Relaxed crystal structures

Ca3RhC4 (C2/m), relaxed in r2SCAN:
{"group": "C2/m", "cell": {"a": 17.018, "b": 3.747, "c": 4.047, "beta": 96.2}, "sites": [["Ca", "2a", 0, 0, 0], ["Ca", "4i", 0.176, 0, 0.7249], ["Rh", "2d", 0, 0.5, 0.5], ["C", "4i", 0.324, 0, 0.7595], ["C", "4i", 0.3953, 0, 0.6803]]}

Er3RuC4 (Immm), relaxed in r2SCAN:
{"group": "Immm", "cell": {"a": 3.591, "b": 4.587, "c": 12.976}, "sites": [["Er", "2a", 0, 0, 0], ["Er", "4j", 0.5, 0, 0.3136], ["Ru", "2c", 0.5, 0.5, 0], ["C", "8l", 0, 0.3435, 0.373]]}

HfTi3C4 (Cmmm), relaxed in r2SCAN:
{"group": "Cmmm", "cell": {"a": 6.239, "b": 8.825, "c": 3.126}, "sites": [["Hf", "2a", 0, 0, 0], ["Ti", "2b", 0.5, 0, 0], ["Ti", "4f", 0.25, 0.25, 0.5], ["C", "4h", 0.2587, 0, 0.5], ["C", "4i", 0, 0.2543, 0]]}

Zr3NbC4 (Cmmm), relaxed in r2SCAN:
{"group": "Cmmm", "cell": {"a": 6.582, "b": 9.286, "c": 3.286}, "sites": [["Nb", "2a", 0, 0, 0], ["Zr", "2b", 0.5, 0, 0], ["Zr", "4f", 0.25, 0.25, 0.5], ["C", "4h", 0.2418, 0, 0.5], ["C", "4i", 0, 0.2454, 0]]}
